Relaxed crystal structures

ThTe2 (Immm), relaxed in r2SCAN+rVV10:
{"group": "Immm", "cell": {"a": 4.28, "b": 6.25, "c": 14.36}, "sites": [["Th", "4i", 0, 0, 0.1342], ["Te", "4j", 0.5, 0, 0.2974], ["Te", "4h", 0, 0.2519, 0.5]]}
